Relaxed structures: Sr2RuCo3Ge4

In Sr2RuCo3Ge4, one Ge atom in 12 (next to 4 Co) was replaced by Al or Pb. All runs used one cell of 30 atoms, in which the atoms and the lattice relaxed.

Sr2RuCo3Ge4 (C222), relaxed in r2SCAN:
{"group": "C222", "cell": {"a": 5.76, "b": 5.761, "c": 10.798}, "sites": [["Co", "2a", 0, 0, 0], ["Co", "2b", 0, 0.5, 0], ["Co", "2c", 0, 0.5, 0.5], ["Ge", "4k", 0.25, 0.25, 0.6118], ["Ge", "4k", 0.25, 0.25, 0.8939], ["Ru", "2d", 0, 0, 0.5], ["Sr", "4k", 0.25, 0.25, 0.2474]]}

Sr2RuCo3Ge4 (started in C222), relaxed in PBEsol (doubtful: it relaxed to a cell whose proportions differ from the given one's by over 8%):
{"group": "P-4m2", "cell": {"a": 4.051, "c": 10.587}, "sites": [["Co", "1a", 0, 0, 0], ["Co", "1b", 0.5, 0.5, 0], ["Co", "1c", 0.5, 0.5, 0.5], ["Ge", "2g", 0, 0.5, 0.1091], ["Ge", "2g", 0, 0.5, 0.3843], ["Ru", "1d", 0, 0, 0.5], ["Sr", "2g", 0, 0.5, 0.7527]]}

Al substituting for Ge (next to 4 Co) in Sr2RuCo3Ge4 (C222), 1 in 12, relaxed in r2SCAN:
30
Lattice="4.085 4.0809 0 -8.1723 4.0831 0 0 0 10.7733" pbc="T T T"
Co -2.089 2.045 0.008
Co -0.004 4.126 0.012
Co -6.084 6.12 0.008
Co -4.084 8.12 0.012
Ge -6.13 4.084 1.117
Ge -2.043 4.08 1.117
Ge 2.042 4.081 1.109
Sr 0 2.041 2.635
Sr -4.09 2.043 2.665
Sr -4.083 6.122 2.665
Ge -6.134 4.09 4.19
Ge -2.039 4.074 4.19
Ge 2.042 4.081 4.188
Ru -0.002 0.024 5.395
Co -2.029 2.037 5.398
Co 2.028 2.045 5.398
Ru -4.087 4.082 5.382
Ru 0.002 4.057 5.395
Co -2.044 6.123 5.38
Ge -4.09 6.132 6.575
Ge 0.002 6.114 6.575
Ge 0 2.041 6.676
Sr -6.112 4.067 8.099
Sr -2.061 4.098 8.099
Sr 2.042 4.081 8.109
Ge -4.09 2.044 9.612
Ge -4.083 6.121 9.612
Al 0 2.041 9.677
Co -4.087 4.082 10.765
Co -2.044 6.123 10.764

Al substituting for Ge (next to 4 Co) in Sr2RuCo3Ge4 (C222), 1 in 12, relaxed in PBEsol (doubtful: it relaxed to a cell whose proportions differ from the given one's by over 8%):
30
Lattice="4.0618 4.0577 0 -8.1249 4.0591 0 0 0 10.5717" pbc="T T T"
Co -2.08 2.031 0.016
Co -0.002 4.106 0.019
Co -6.045 6.087 0.016
Co -4.062 8.069 0.019
Ge -6.094 4.06 1.135
Ge -2.032 4.058 1.135
Ge 2.031 4.058 1.136
Sr -4.066 2.031 2.617
Sr 0 2.029 2.588
Sr -4.059 6.086 2.617
Ge -6.098 4.065 4.066
Ge -2.028 4.052 4.066
Ge 2.031 4.058 4.063
Ru -0.002 0.023 5.287
Co -2.018 2.025 5.29
Co 2.018 2.033 5.29
Ru 0.002 4.035 5.287
Ru -4.063 4.059 5.279
Co -2.032 6.087 5.277
Ge -4.066 6.096 6.489
Ge 0.002 6.079 6.489
Ge 0 2.029 6.576
Sr -6.08 4.046 7.946
Sr -2.046 4.071 7.946
Sr 2.031 4.058 7.957
Ge -4.068 2.033 9.4
Ge -4.058 6.084 9.4
Al 0 2.029 9.47
Co -4.063 4.059 10.565
Co -2.032 6.087 10.565

Pb substituting for Ge (next to 4 Co) in Sr2RuCo3Ge4 (C222), 1 in 12, relaxed in r2SCAN:
30
Lattice="4.1026 4.1056 0 -8.209 4.1094 0 0 0 10.8809" pbc="T T T"
Co -4.105 4.108 0.026
Co -2.054 6.161 0.026
Co -2.175 2.063 0.097
Co -0.009 4.229 0.095
Co -6.036 6.154 0.097
Co -4.099 8.093 0.095
Ge -6.145 4.096 1.178
Ge -2.065 4.121 1.178
Ge 2.051 4.106 1.198
Sr -4.11 2.06 2.716
Sr -0.001 2.053 2.699
Sr -4.1 6.156 2.716
Ge -6.154 4.105 4.226
Ge -2.057 4.112 4.226
Ge 2.051 4.106 4.219
Co -2.062 2.057 5.411
Ru -4.105 4.108 5.423
Ru -0.003 4.121 5.411
Co -6.149 6.159 5.411
Co -2.054 6.161 5.425
Ru -4.104 8.201 5.411
Ge -4.103 2.056 6.617
Ge -0.001 2.053 6.554
Ge -4.108 6.16 6.617
Sr -6.116 4.064 8.148
Sr 2.051 4.106 8.098
Sr -2.094 4.152 8.148
Pb -0.001 2.053 9.63
Ge -4.125 2.076 9.737
Ge -4.085 6.14 9.737

Pb substituting for Ge (next to 4 Co) in Sr2RuCo3Ge4 (C222), 1 in 12, relaxed in PBEsol (doubtful: it relaxed to a cell whose proportions differ from the given one's by over 8%):
30
Lattice="4.0799 4.0838 0 -8.1635 4.0876 0 0 0 10.6723" pbc="T T T"
Co -4.082 4.086 0.019
Co -2.042 6.128 0.019
Co -2.173 2.052 0.098
Co -0.009 4.217 0.094
Co -5.992 6.121 0.098
Co -4.076 8.04 0.094
Ge -6.109 4.071 1.185
Ge -2.056 4.102 1.185
Ge 2.039 4.084 1.208
Sr -0.001 2.043 2.644
Sr -4.088 2.05 2.665
Sr -4.077 6.122 2.665
Ge -6.118 4.081 4.106
Ge -2.046 4.091 4.106
Ge 2.039 4.084 4.099
Co -2.055 2.047 5.307
Ru -4.082 4.086 5.324
Ru -0.003 4.106 5.308
Co -6.11 6.126 5.307
Co -2.042 6.128 5.326
Ru -4.082 8.15 5.308
Ge -0.001 2.043 6.449
Ge -4.081 2.048 6.54
Ge -4.084 6.125 6.54
Sr 2.039 4.084 7.947
Sr -6.09 4.05 7.991
Sr -2.075 4.123 7.991
Pb -0.001 2.043 9.443
Ge -4.105 2.069 9.502
Ge -4.059 6.104 9.502
